Relaxed structures from a DFT study of Sb on Sn's site in free-standing monolayer SnS (puckered)

They can include metastable forms and reference structures, such as a clean host or a free molecule. Learned potentials proposed many of the starting structures, and made any amorphous part.

A slab (S50SbSn49, net moment 1 μB), relaxed in HSE06:
100
Lattice="19.8228 0 0 0 22.1929 0 0 0 19" pbc="T T F"
Sn 11.864 0.009 8.045
Sn 11.926 8.841 8.046
Sn 3.96 8.896 8.048
Sn 7.966 8.882 8.02
Sn 3.952 13.284 7.994
Sn 7.934 13.262 7.972
Sn 11.908 13.274 7.97
Sn 15.856 13.3 7.987
Sn 19.809 13.302 8.004
Sn 3.958 17.721 8.004
Sn 7.909 17.703 7.979
Sn 11.857 17.695 7.951
Sn 15.817 17.724 7.965
Sn 19.813 17.757 8.001
Sn 15.807 22.133 8.022
Sn 7.905 0.051 8.076
Sn 11.916 4.438 8.085
Sn 15.891 4.4 8.145
Sn 7.947 4.478 8.098
Sn 4.008 4.557 8.136
Sn 15.894 8.807 8.073
Sn 19.805 8.86 8.07
Sn 19.735 22.114 8.114
Sn 3.941 22.176 8.054
Sn 19.812 4.442 8.227
S 13.805 15.948 8.319
S 9.87 15.967 8.349
S 17.75 20.335 8.343
S 5.959 7.164 8.433
S 5.934 11.545 8.384
S 9.914 11.528 8.37
S 13.896 11.548 8.383
S 1.968 11.556 8.402
S 17.832 11.573 8.409
S 1.978 16.003 8.381
S 5.94 15.968 8.363
S 17.842 16.019 8.356
S 1.995 20.434 8.417
S 13.821 20.43 8.385
S 9.863 20.486 8.401
S 9.912 2.722 8.467
S 13.884 2.686 8.478
S 5.927 2.772 8.5
S 9.93 7.124 8.452
S 13.905 7.097 8.468
S 17.877 7.066 8.515
S 1.971 7.163 8.48
S 5.922 20.494 8.452
S 2.057 2.706 8.617
S 17.88 2.665 8.551
S 7.943 9.377 10.535
S 7.923 13.749 10.491
S 3.957 13.777 10.513
S 11.876 13.758 10.483
S 15.846 13.827 10.498
S 19.811 13.803 10.517
S 15.775 18.125 10.47
S 0 18.238 10.526
S 3.981 18.172 10.528
S 7.916 18.192 10.504
S 11.837 18.184 10.472
S 19.64 0.128 10.632
S 15.813 0.388 10.557
S 3.992 0.46 10.627
S 7.923 0.518 10.602
S 11.871 0.457 10.574
S 11.908 4.915 10.607
S 7.932 4.955 10.617
S 4 5.077 10.637
S 3.965 9.384 10.565
S 11.914 9.366 10.554
S 15.871 9.354 10.574
S 19.809 9.388 10.58
S 0.054 4.921 10.726
S 15.871 4.895 10.662
Sn 1.973 11.128 10.932
Sn 5.963 11.118 10.916
Sn 9.934 11.117 10.903
Sn 13.89 11.103 10.914
Sn 17.83 11.122 10.937
Sn 1.974 15.523 10.902
Sn 5.947 15.497 10.888
Sn 9.91 15.48 10.877
Sn 13.861 15.56 10.856
Sn 17.818 15.564 10.884
Sn 1.978 19.934 10.936
Sn 5.948 19.882 10.946
Sn 9.899 19.934 10.905
Sn 13.864 19.866 10.899
Sn 17.852 20.02 10.903
Sn 17.86 2.005 11.038
Sb 2.274 2.233 10.988
Sn 9.931 2.224 10.984
Sn 13.872 2.154 10.985
Sn 5.984 2.277 11.008
Sn 13.899 6.64 10.999
Sn 17.854 6.627 11.049
Sn 9.938 6.667 10.98
Sn 1.992 6.76 11.016
Sn 5.993 6.779 10.974

A slab (S50SbSn49, net moment 1 μB), relaxed in HSE06:
100
Lattice="19.8228 0 0 0 22.1929 0 0 0 19" pbc="T T F"
Sn 3.965 8.907 8.035
Sn 7.973 8.895 8.008
Sn 11.932 8.852 8.038
Sn 3.954 13.296 7.984
Sn 7.937 13.275 7.961
Sn 11.91 13.289 7.961
Sn 15.859 13.313 7.978
Sn 19.811 13.315 7.995
Sn 3.96 17.738 8.005
Sn 7.908 17.724 7.983
Sn 11.855 17.712 7.953
Sn 15.817 17.736 7.964
Sn 19.816 17.771 8.004
Sn 15.808 22.147 8.034
Sn 3.934 0.001 8.058
Sn 11.865 0.023 8.056
Sn 7.904 0.067 8.087
Sn 11.923 4.445 8.089
Sn 7.957 4.489 8.091
Sn 4.013 4.574 8.123
Sn 15.895 8.821 8.065
Sn 19.809 8.87 8.061
Sn 19.735 22.117 8.126
Sn 15.896 4.407 8.151
Sn 19.809 4.455 8.216
S 9.868 15.987 8.347
S 13.803 15.961 8.314
S 17.746 20.341 8.346
S 9.936 7.136 8.444
S 5.965 7.177 8.42
S 9.916 11.541 8.358
S 1.97 11.568 8.391
S 5.937 11.557 8.371
S 13.898 11.563 8.373
S 17.835 11.585 8.398
S 1.98 16.019 8.378
S 5.942 15.984 8.36
S 17.844 16.033 8.353
S 1.995 20.445 8.427
S 13.823 20.444 8.395
S 9.863 20.502 8.412
S 9.917 2.731 8.473
S 13.889 2.694 8.489
S 5.934 2.785 8.488
S 13.908 7.108 8.465
S 17.878 7.081 8.508
S 1.976 7.173 8.468
S 5.917 20.515 8.465
S 2.056 2.729 8.6
S 17.885 2.674 8.559
S 7.946 9.389 10.522
S 11.917 9.381 10.544
S 3.959 13.787 10.503
S 7.925 13.759 10.48
S 11.876 13.768 10.475
S 15.848 13.836 10.49
S 19.813 13.813 10.508
S 15.773 18.128 10.471
S 0.002 18.246 10.531
S 3.982 18.182 10.53
S 7.915 18.206 10.51
S 11.837 18.195 10.477
S 19.63 0.119 10.646
S 15.816 0.4 10.571
S 3.981 0.495 10.629
S 7.917 0.54 10.611
S 11.873 0.47 10.585
S 11.913 4.932 10.609
S 7.937 4.97 10.609
S 4.01 5.087 10.623
S 3.969 9.395 10.55
S 15.873 9.37 10.565
S 19.814 9.4 10.57
S 0.062 4.938 10.715
S 15.875 4.912 10.665
Sn 1.978 11.14 10.921
Sn 5.967 11.129 10.904
Sn 9.936 11.131 10.891
Sn 13.891 11.12 10.905
Sn 17.832 11.136 10.927
Sn 1.978 15.532 10.897
Sn 5.949 15.507 10.882
Sn 9.91 15.49 10.872
Sn 13.862 15.568 10.85
Sn 17.821 15.573 10.879
Sn 1.978 19.942 10.945
Sn 9.898 19.946 10.913
Sn 13.864 19.871 10.907
Sn 17.851 20.025 10.906
Sn 17.866 2.012 11.047
Sn 9.93 2.236 10.991
Sn 13.875 2.166 10.996
Sb 2.25 2.255 10.974
Sn 5.977 2.31 11.001
Sn 17.859 6.643 11.043
Sn 9.943 6.684 10.973
Sn 13.903 6.659 10.997
Sn 1.998 6.773 11.004
Sn 6.001 6.795 10.962
Sn 5.946 19.894 10.957

A slab (S50SbSn49, charge -1), relaxed in HSE06:
100
Lattice="19.8228 0 0 0 22.1929 0 0 0 19" pbc="T T F"
Sn 3.964 13.308 7.85
Sn 7.95 13.289 7.82
Sn 11.917 13.286 7.787
Sn 15.854 13.297 7.8
Sn 19.809 13.304 7.836
Sn 11.891 17.702 7.771
Sn 15.836 17.692 7.765
Sn 7.926 17.754 7.842
Sn 19.815 17.761 7.847
Sn 7.984 8.883 7.946
Sn 3.962 17.772 7.894
Sn 11.894 0.008 7.98
Sn 11.914 8.8 7.971
Sn 15.88 8.781 7.985
Sn 3.971 8.913 7.982
Sn 19.799 8.866 7.987
Sn 15.84 22.175 7.977
Sn 7.946 0.004 8.106
S 13.846 15.912 8.101
Sn 19.762 22.12 8.095
Sn 3.954 22.153 8.126
Sn 7.87 4.415 8.249
Sn 11.855 4.405 8.15
Sn 15.915 4.402 8.178
Sn 3.994 4.537 8.184
S 5.947 11.573 8.248
S 9.923 11.556 8.224
S 13.889 11.55 8.211
S 17.839 11.57 8.245
S 1.98 16.016 8.213
S 5.952 16.01 8.209
S 9.886 15.992 8.156
S 17.851 15.987 8.153
S 9.945 20.422 8.241
S 17.759 20.354 8.23
Sn 0.072 4.411 8.341
S 1.983 11.576 8.26
S 13.865 20.454 8.259
S 9.918 7.107 8.433
S 13.895 7.065 8.426
S 5.983 7.219 8.42
S 1.978 20.39 8.359
S 5.929 20.427 8.381
S 13.882 2.7 8.49
S 17.876 7.071 8.466
S 1.97 7.208 8.458
S 9.851 2.683 8.564
S 17.924 2.679 8.605
S 5.829 2.75 8.735
S 2.152 2.725 8.826
S 7.943 13.798 10.325
S 11.891 13.796 10.287
S 15.852 13.823 10.299
S 19.812 13.817 10.339
S 11.9 18.122 10.276
S 15.796 18.071 10.265
S 11.919 9.417 10.448
S 7.967 9.463 10.44
S 3.967 13.819 10.358
S 3.971 18.139 10.422
S 7.965 18.181 10.367
S 19.784 18.173 10.367
S 11.91 0.379 10.524
S 15.827 0.368 10.522
S 15.86 9.41 10.458
S 3.973 9.472 10.478
S 19.802 9.46 10.477
S 19.634 0.046 10.603
S 8.043 0.181 10.614
S 4.009 5.266 10.645
Sn 13.877 15.595 10.648
S 3.963 0.107 10.713
S 11.895 4.932 10.652
S 15.872 4.924 10.68
S 7.911 5.038 10.721
Sn 5.963 15.546 10.726
Sn 9.941 15.542 10.687
Sn 1.97 15.56 10.732
Sn 17.814 15.577 10.689
S 0.053 5.031 10.797
Sn 1.967 11.209 10.796
Sn 5.984 11.205 10.785
Sn 9.96 11.195 10.764
Sn 13.887 11.169 10.752
Sn 17.811 11.194 10.782
Sn 13.876 19.79 10.752
Sn 9.898 19.994 10.774
Sn 17.86 19.984 10.783
Sn 1.965 19.89 10.877
Sn 5.981 19.853 10.877
Sn 9.849 1.989 11.039
Sn 13.872 2.106 10.972
Sn 9.935 6.708 10.976
Sn 13.884 6.657 10.966
Sn 17.84 6.697 11.014
Sn 1.977 6.9 11.007
Sn 6.017 6.918 10.973
Sn 17.904 1.931 11.061
Sb 2.62 2.189 11.175
Sn 5.546 2.329 11.235

A slab (S50SbSn49, charge -1), relaxed in HSE06:
100
Lattice="19.8228 0 0 0 22.1929 0 0 0 19" pbc="T T F"
Sn 15.826 17.638 7.622
Sn 0.007 13.294 7.744
Sn 7.937 13.3 7.742
Sn 11.912 13.276 7.68
Sn 15.877 13.27 7.692
Sn 11.883 17.688 7.678
Sn 19.794 17.725 7.71
Sn 3.964 13.319 7.778
Sn 3.957 17.802 7.827
Sn 7.914 17.774 7.779
Sn 11.874 0.025 7.921
Sn 11.931 8.828 7.877
Sn 15.888 8.799 7.907
Sn 7.995 8.904 7.872
Sn 15.824 22.168 7.889
Sn 0.017 8.832 7.958
Sn 3.983 8.911 7.956
S 13.834 15.873 7.981
S 17.812 15.916 8.01
Sn 19.739 22.068 7.97
Sn 7.91 0.049 8.133
Sn 11.848 4.416 8.115
Sn 15.913 4.412 8.126
Sn 4.006 4.464 8.137
S 13.882 11.537 8.108
S 9.907 11.556 8.14
S 1.991 16.018 8.107
S 5.949 16.023 8.139
S 9.872 15.992 8.066
S 17.728 20.331 8.112
Sn 3.902 22.113 8.095
Sn 7.863 4.424 8.246
S 17.881 11.533 8.155
S 1.997 11.571 8.2
S 5.942 11.572 8.18
S 1.92 20.312 8.239
S 9.92 20.458 8.191
S 13.845 20.461 8.161
Sn 0.07 4.423 8.323
S 5.918 20.438 8.347
S 13.88 2.718 8.44
S 9.934 7.14 8.357
S 13.905 7.09 8.357
S 17.882 7.086 8.419
S 5.994 7.234 8.385
S 2.021 7.149 8.468
S 9.845 2.7 8.567
S 17.925 2.699 8.559
S 2.13 2.728 8.833
S 5.838 2.765 8.881
S 15.781 18.039 10.123
S 7.938 13.806 10.246
S 11.882 13.786 10.18
S 15.853 13.778 10.185
S 19.817 13.831 10.238
S 11.903 18.097 10.177
S 19.717 18.087 10.213
S 3.964 13.835 10.283
S 7.965 18.19 10.305
S 15.821 0.352 10.437
S 0.019 9.433 10.445
S 11.926 9.446 10.354
S 15.87 9.442 10.377
S 3.983 9.491 10.445
S 7.969 9.481 10.368
S 3.954 18.162 10.355
S 19.631 0.013 10.476
S 11.925 0.376 10.471
Sn 13.883 15.565 10.532
S 8.059 0.161 10.642
S 15.865 4.948 10.626
S 11.913 4.974 10.607
S 4.091 5.268 10.608
Sn 1.958 15.599 10.632
Sn 9.941 15.553 10.596
Sn 17.817 15.593 10.56
Sn 13.868 19.765 10.644
S 3.784 22.138 10.644
S 7.968 5.136 10.691
Sn 1.984 11.234 10.737
Sn 5.991 11.24 10.719
Sn 9.974 11.222 10.68
Sn 13.895 11.211 10.655
Sn 17.827 11.209 10.694
Sn 5.957 15.563 10.653
Sn 17.838 19.891 10.656
Sn 9.884 20.013 10.72
S 0.02 5.066 10.784
Sn 1.938 19.946 10.801
Sn 5.97 19.857 10.84
Sn 13.886 2.095 10.915
Sn 13.892 6.695 10.901
Sn 9.999 6.797 10.908
Sn 6.098 7.006 10.934
Sn 17.908 1.878 10.992
Sn 9.862 1.966 11.034
Sn 17.797 6.733 10.969
Sn 1.909 6.916 11.001
Sb 2.6 2.054 11.154
Sn 5.359 3.014 11.378

A slab (S50SbSn49, charge -2, net moment 1 μB), relaxed in HSE06:
100
Lattice="19.8228 0 0 0 22.1929 0 0 0 19" pbc="T T F"
Sn 11.896 13.308 7.51
Sn 15.876 13.305 7.516
Sn 11.88 17.702 7.549
Sn 15.831 17.668 7.489
Sn 0.014 13.326 7.577
Sn 3.962 13.35 7.633
Sn 7.924 13.32 7.591
Sn 19.809 17.79 7.61
Sn 11.915 8.821 7.681
Sn 15.882 8.82 7.7
Sn 7.956 8.89 7.706
Sn 7.908 17.821 7.68
Sn 11.872 0.012 7.804
Sn 0.031 8.802 7.75
Sn 3.971 8.86 7.77
S 13.837 15.885 7.82
Sn 3.965 17.872 7.75
Sn 15.83 22.168 7.764
Sn 11.821 4.398 7.949
Sn 15.949 4.361 7.92
S 13.87 11.577 7.91
S 17.885 11.563 7.948
S 9.863 16.015 7.923
S 17.823 15.957 7.857
Sn 19.777 22.101 7.873
Sn 3.928 4.232 7.993
Sn 0.145 4.287 8.003
S 2 11.602 8.018
S 5.931 11.593 8.01
S 9.894 11.575 7.957
S 2.001 16.072 7.982
S 5.947 16.067 8.024
S 17.726 20.345 8
S 13.84 20.454 8.045
Sn 3.899 0.028 8.071
Sn 7.891 0.028 8.062
Sn 7.748 4.288 8.12
S 9.918 7.136 8.148
S 13.898 7.09 8.137
S 9.934 20.443 8.095
S 17.853 7.125 8.188
S 5.983 7.217 8.213
S 1.937 20.345 8.182
S 13.874 2.715 8.266
S 2.021 7.106 8.256
S 5.926 20.45 8.312
S 17.92 2.616 8.351
S 9.828 2.676 8.441
S 2.041 2.632 8.542
S 5.807 2.594 8.856
S 11.876 13.796 10.007
S 15.859 13.786 10.006
S 15.777 18.025 9.989
S 11.919 18.067 10.048
S 7.934 13.81 10.094
S 19.817 13.849 10.07
S 3.96 13.851 10.138
S 19.707 18.101 10.111
S 0.012 9.436 10.227
S 11.923 9.449 10.152
S 7.962 9.483 10.196
S 15.855 9.467 10.167
S 7.991 18.183 10.206
S 11.942 0.392 10.346
S 15.815 0.37 10.306
S 3.968 9.479 10.252
S 3.963 18.169 10.286
S 19.618 0.003 10.381
S 15.878 4.939 10.404
S 11.908 4.99 10.424
Sn 9.939 15.558 10.446
Sn 13.887 15.575 10.368
Sn 17.821 15.614 10.401
S 0 5.013 10.491
S 7.953 5.122 10.517
S 4.063 5.19 10.479
Sn 1.973 11.211 10.547
Sn 5.97 11.221 10.541
Sn 9.964 11.22 10.491
Sn 13.888 11.228 10.451
Sn 17.832 11.21 10.482
Sn 1.954 15.613 10.494
Sn 5.958 15.566 10.523
Sn 13.873 19.744 10.517
Sn 17.854 19.928 10.54
S 8.108 0.126 10.57
Sn 9.896 20.005 10.62
S 3.844 22.059 10.618
Sn 13.898 2.123 10.749
Sn 13.909 6.699 10.674
Sn 17.84 6.701 10.728
Sn 9.966 6.799 10.694
Sn 1.969 19.983 10.738
Sn 17.922 1.911 10.815
Sn 1.895 6.801 10.792
Sn 6.037 6.94 10.759
Sn 5.982 19.857 10.798
Sn 9.88 1.969 10.912
Sn 5.346 3 11.382
Sb 2.711 1.848 11.511

A slab (S50SbSn49, charge +1), relaxed in rev-vdW-DF2:
100
Lattice="20.2639 0 0 0 21.2164 0 0 0 19" pbc="T T F"
Sn 4.059 0.032 7.978
Sn 12.158 0.046 8.04
Sn 20.255 0.033 7.975
Sn 8.117 0.074 8.047
Sn 16.199 0.075 8.046
Sn 8.143 4.311 8.012
Sn 12.158 4.3 8.027
Sn 16.173 4.31 8.011
Sn 4.141 4.408 7.996
Sn 20.173 4.411 7.997
Sn 12.158 8.547 8.045
Sn 0.005 8.581 8.024
Sn 4.047 8.58 8.022
Sn 8.119 8.555 8.034
Sn 16.197 8.556 8.037
Sn 4.057 12.785 8.036
Sn 20.259 12.785 8.038
Sn 4.057 17.002 8.034
Sn 20.257 17.002 8.035
Sn 8.106 12.788 8.052
Sn 12.159 12.771 8.061
Sn 16.211 12.788 8.054
Sn 8.115 17.02 8.059
Sn 12.159 17.044 8.069
Sn 16.202 17.02 8.06
S 2.024 2.547 8.291
S 6.085 2.531 8.381
S 10.14 2.5 8.423
S 14.175 2.5 8.423
S 18.229 2.532 8.379
S 6.065 6.741 8.404
S 10.128 6.749 8.426
S 14.19 6.75 8.427
S 18.252 6.739 8.407
S 2.026 6.77 8.395
S 2.026 10.986 8.424
S 6.085 10.992 8.43
S 10.135 10.977 8.439
S 14.184 10.975 8.44
S 18.232 10.992 8.432
S 2.025 15.226 8.429
S 6.087 15.221 8.438
S 18.229 15.22 8.44
S 2.025 19.476 8.39
S 6.052 19.514 8.446
S 10.121 19.477 8.442
S 14.195 19.477 8.441
S 18.263 19.514 8.446
S 10.129 15.246 8.455
S 14.189 15.247 8.457
S 8.093 0.413 10.614
S 12.158 0.375 10.613
S 16.224 0.413 10.613
S 0.085 0.487 10.564
S 3.965 0.484 10.567
S 0.018 4.616 10.574
S 4.037 4.616 10.571
S 8.094 4.621 10.591
S 12.158 4.632 10.6
S 16.223 4.621 10.592
S 12.158 8.849 10.624
S 16.227 8.85 10.611
S 0 8.864 10.6
S 4.054 8.864 10.598
S 8.091 8.85 10.609
S 0.003 13.099 10.612
S 4.05 13.099 10.61
S 8.112 13.101 10.627
S 12.159 13.102 10.634
S 16.205 13.101 10.629
S -0.001 17.347 10.606
S 4.054 17.346 10.606
S 8.084 17.371 10.636
S 12.158 17.372 10.642
S 16.232 17.372 10.638
Sb 2.026 2.174 10.709
Sn 10.14 2.182 10.999
Sn 14.175 2.181 10.999
Sn 6.126 2.283 10.958
Sn 18.189 2.284 10.954
Sn 2.027 6.45 10.964
Sn 6.086 6.443 10.976
Sn 10.142 6.425 10.997
Sn 14.173 6.426 10.998
Sn 18.231 6.443 10.979
Sn 10.125 10.647 11.01
Sn 14.191 10.646 11.011
Sn 2.027 10.667 10.997
Sn 6.074 10.663 11.001
Sn 18.243 10.664 11.004
Sn 2.026 14.891 11.003
Sn 6.078 14.888 11.01
Sn 10.135 14.892 11.023
Sn 14.182 14.893 11.025
Sn 18.238 14.887 11.012
Sn 2.026 19.12 10.968
Sn 6.09 19.124 11.007
Sn 18.226 19.126 11.006
Sn 10.137 19.17 11.015
Sn 14.178 19.17 11.014

A slab (S50SbSn49, net moment 1 μB), relaxed in rev-vdW-DF2:
100
Lattice="20.2639 0 0 0 21.2164 0 0 0 19" pbc="T T F"
Sn 0.03 4.25 7.946
Sn 4.022 4.248 7.944
Sn 0.048 0.081 7.997
Sn 4.005 0.081 8
Sn 8.096 4.27 8.033
Sn 16.219 4.271 8.033
Sn 0.005 8.519 8.031
Sn 4.047 8.52 8.032
Sn 12.158 0.037 8.082
Sn 8.079 0.051 8.084
Sn 16.236 0.052 8.084
S 2.026 2.466 8.132
Sn 12.157 4.285 8.058
Sn 8.095 8.532 8.064
Sn 12.158 8.525 8.077
Sn 16.222 8.532 8.065
Sn -0.001 12.782 8.072
Sn 4.053 12.781 8.072
Sn 8.108 12.785 8.095
Sn 12.159 12.785 8.109
Sn 16.21 12.786 8.096
Sn 4.056 17.026 8.081
Sn 8.1 17.04 8.109
Sn 16.217 17.04 8.109
Sn 20.261 17.029 8.083
Sn 12.158 17.05 8.123
S 6.066 2.463 8.401
S 10.131 2.491 8.44
S 14.185 2.491 8.441
S 18.25 2.464 8.4
S 2.026 6.715 8.387
S 6.08 6.738 8.406
S 10.122 6.727 8.431
S 14.195 6.727 8.431
S 18.237 6.737 8.408
S 2.026 10.986 8.436
S 6.084 10.985 8.446
S 18.233 10.986 8.446
S 2.027 19.47 8.44
S 10.145 10.984 8.466
S 14.173 10.984 8.466
S 2.026 15.232 8.459
S 6.086 15.227 8.474
S 18.231 15.228 8.475
S 10.12 15.252 8.495
S 14.197 15.253 8.496
S 6.04 19.505 8.491
S 10.126 19.466 8.483
S 14.191 19.466 8.483
S 18.277 19.506 8.489
S 8.088 0.398 10.649
S 12.158 0.382 10.648
S 16.229 0.398 10.649
S 0.116 0.465 10.613
S 3.937 0.464 10.616
S 0.037 4.546 10.556
S 4.015 4.547 10.553
S 8.074 4.598 10.604
S 12.158 4.621 10.626
S 16.242 4.598 10.604
S 0.006 8.839 10.603
S 4.047 8.838 10.603
S 8.096 8.841 10.638
S 12.158 8.825 10.65
S 16.221 8.842 10.639
S 0.003 13.095 10.643
S 4.05 13.094 10.643
S 8.107 13.091 10.667
S 12.159 13.112 10.681
S 16.21 13.092 10.668
S 0.003 17.347 10.653
S 4.05 17.345 10.652
S 8.081 17.375 10.685
S 12.159 17.366 10.694
S 16.235 17.376 10.685
Sb 2.025 2.123 10.969
Sn 6.068 2.244 10.983
Sn 10.122 2.175 11.012
Sn 14.192 2.175 11.012
Sn 18.247 2.245 10.982
Sn 2.026 6.352 10.962
Sn 6.031 6.376 10.967
Sn 10.122 6.405 10.996
Sn 14.193 6.405 10.996
Sn 18.286 6.376 10.969
Sn 2.026 10.63 11.001
Sn 6.064 10.635 11.011
Sn 10.122 10.631 11.028
Sn 14.195 10.631 11.028
Sn 18.253 10.635 11.011
Sn 2.026 14.893 11.027
Sn 6.071 14.884 11.039
Sn 18.245 14.884 11.039
Sn 2.027 19.149 11.022
Sn 6.075 19.133 11.048
Sn 18.24 19.135 11.047
Sn 10.13 14.894 11.056
Sn 14.188 14.895 11.056
Sn 10.13 19.17 11.051
Sn 14.186 19.171 11.051

A slab (S50SbSn49, charge -1), relaxed in rev-vdW-DF2:
100
Lattice="20.2639 0 0 0 21.2164 0 0 0 19" pbc="T T F"
Sn 12.189 12.733 7.664
Sn 16.213 12.738 7.686
Sn 20.254 12.748 7.74
Sn 8.124 12.766 7.733
Sn 12.147 17.018 7.727
Sn 16.187 16.968 7.674
Sn 20.233 17.001 7.725
Sn 8.155 8.53 7.796
Sn 12.165 8.473 7.833
Sn 4.05 12.781 7.765
Sn 4.036 17.047 7.845
Sn 8.095 17.04 7.791
Sn 12.119 0.098 7.932
Sn 16.184 0.071 7.914
Sn 0.013 8.492 7.91
Sn 4.072 8.544 7.915
Sn 16.227 8.458 7.865
Sn 12.108 4.276 8.028
Sn 16.246 4.266 8.042
S 18.177 15.148 8.041
S 14.15 15.151 8.012
Sn 20.21 21.191 7.997
Sn 8.055 0.111 8.111
Sn 4.075 4.289 8.069
S 14.174 10.911 8.082
S 18.257 10.927 8.134
S 10.142 10.968 8.12
S 2.018 15.218 8.123
S 6.08 15.223 8.145
S 10.109 15.242 8.082
Sn 3.999 21.21 8.064
Sn 0.068 4.273 8.25
Sn 7.998 4.259 8.166
S 2.026 10.976 8.178
S 6.079 10.99 8.153
S 18.166 19.411 8.162
S 10.11 19.494 8.219
S 14.157 19.524 8.187
S 10.112 6.686 8.291
S 14.195 6.673 8.286
S 6.127 6.818 8.346
S 1.949 19.344 8.281
S 14.178 2.494 8.367
S 2.055 6.744 8.425
S 18.284 6.664 8.352
S 6.034 19.464 8.366
S 10.054 2.497 8.459
S 18.305 2.494 8.458
S 2.172 2.508 8.825
S 5.923 2.486 8.802
S 12.158 13.1 10.211
S 16.178 13.064 10.226
S 16.133 17.228 10.22
S 8.156 8.975 10.34
S 4.046 13.123 10.324
S 8.134 13.117 10.286
S 20.233 13.117 10.288
S 20.135 17.186 10.273
S 12.177 17.268 10.275
S 12.172 8.899 10.365
S 16.205 8.908 10.392
S 4.044 17.248 10.42
S 8.135 17.29 10.365
S 20.115 0.053 10.544
S 12.145 0.335 10.517
S 16.195 0.314 10.498
S -0.001 8.922 10.454
S 4.07 8.985 10.455
S 12.161 4.638 10.579
S 16.206 4.62 10.598
S 4.184 5.009 10.572
Sn 14.194 14.94 10.602
Sn 18.212 14.945 10.633
S 8.165 0.183 10.663
S 8.106 4.752 10.679
Sn 14.191 10.727 10.673
Sn 18.199 10.747 10.717
Sn 6.125 10.778 10.732
Sn 10.197 10.75 10.703
Sn 1.997 14.937 10.694
Sn 6.087 14.91 10.707
Sn 10.175 14.915 10.655
Sn 14.178 19.022 10.728
S 3.879 21.077 10.651
S 0.016 4.715 10.773
Sn 2.022 10.774 10.758
Sn 18.267 19.113 10.753
Sn 10.08 19.206 10.794
Sn 14.178 2.122 10.913
Sn 14.182 6.427 10.872
Sn 18.215 6.444 10.945
Sn 10.162 6.489 10.882
Sn 6.215 6.722 10.942
Sn 6.126 19.023 10.906
Sn 1.981 19.063 10.882
Sn 10.052 2.047 11.003
Sn 18.297 1.972 10.983
Sn 1.946 6.63 10.999
Sb 2.665 1.993 11.207
Sn 5.532 2.76 11.336

A slab (S50SbSn49, charge -2, net moment 1 μB), relaxed in rev-vdW-DF2:
100
Lattice="20.2639 0 0 0 21.2164 0 0 0 19" pbc="T T F"
Sn 12.188 12.722 7.678
Sn 16.215 12.726 7.696
Sn 20.259 12.735 7.742
Sn 8.126 12.755 7.741
Sn 16.192 16.945 7.678
Sn 12.148 17.003 7.741
Sn 20.24 16.986 7.73
Sn 8.152 8.516 7.794
Sn 12.167 8.463 7.833
Sn 4.053 12.768 7.77
Sn 4.04 17.033 7.846
Sn 8.093 17.028 7.795
Sn 16.191 0.049 7.908
Sn 12.123 0.076 7.93
Sn 16.236 8.445 7.859
Sn 0.021 8.476 7.896
Sn 4.074 8.527 7.899
Sn 16.258 4.247 8.031
Sn 4.072 4.253 8.043
Sn 12.109 4.262 8.02
S 14.154 15.135 8.018
S 18.177 15.129 8.044
Sn 20.219 21.169 7.99
Sn 8.052 0.089 8.109
S 14.168 10.896 8.084
S 18.262 10.917 8.129
S 10.144 10.957 8.123
S 2.024 15.206 8.126
S 6.085 15.211 8.15
S 10.106 15.231 8.092
Sn 4 21.198 8.051
Sn 0.09 4.243 8.221
Sn 7.986 4.233 8.159
S 2.03 10.965 8.174
S 6.082 10.978 8.151
S 18.167 19.393 8.153
S 10.118 19.475 8.218
S 14.16 19.507 8.188
S 10.111 6.672 8.278
S 14.199 6.662 8.273
S 18.284 6.659 8.331
S 6.129 6.807 8.321
S 1.951 19.319 8.27
S 10.055 2.485 8.448
S 14.181 2.483 8.355
S 18.312 2.47 8.437
S 2.06 6.728 8.391
S 6.037 19.453 8.363
S 5.918 2.449 8.769
S 2.172 2.484 8.771
S 16.18 13.042 10.239
S 12.156 13.088 10.228
S 16.137 17.213 10.228
S 8.158 8.961 10.346
S 4.05 13.109 10.334
S 8.133 13.102 10.3
S 20.24 13.103 10.296
S 12.184 17.247 10.29
S 20.131 17.164 10.282
S 0.006 8.904 10.448
S 12.17 8.877 10.37
S 16.208 8.894 10.391
S 4.071 8.965 10.448
S 4.051 17.235 10.427
S 8.129 17.284 10.374
S 20.121 0.033 10.541
S 12.148 0.329 10.516
S 16.201 0.306 10.494
S 12.164 4.628 10.573
S 16.215 4.606 10.586
S 4.184 4.977 10.572
Sn 14.196 14.922 10.612
Sn 18.22 14.93 10.642
S 8.18 0.162 10.666
S 8.1 4.733 10.675
Sn 10.195 10.728 10.709
Sn 14.195 10.71 10.676
Sn 18.207 10.728 10.715
Sn 6.126 10.755 10.734
Sn 2.002 14.918 10.702
Sn 6.088 14.895 10.718
Sn 10.173 14.899 10.669
Sn 14.181 18.999 10.732
S 3.87 21.066 10.657
S 0.028 4.694 10.752
Sn 2.027 10.748 10.758
Sn 18.271 19.096 10.752
Sn 10.07 19.197 10.8
Sn 14.186 2.111 10.904
Sn 14.19 6.414 10.86
Sn 18.233 6.425 10.926
Sn 10.155 6.473 10.871
Sn 6.203 6.693 10.927
Sn 6.117 19.007 10.914
Sn 1.986 19.051 10.88
Sn 10.058 2.036 10.995
Sn 18.308 1.958 10.967
Sn 1.96 6.605 10.977
Sb 2.649 1.976 11.198
Sn 5.507 2.721 11.322
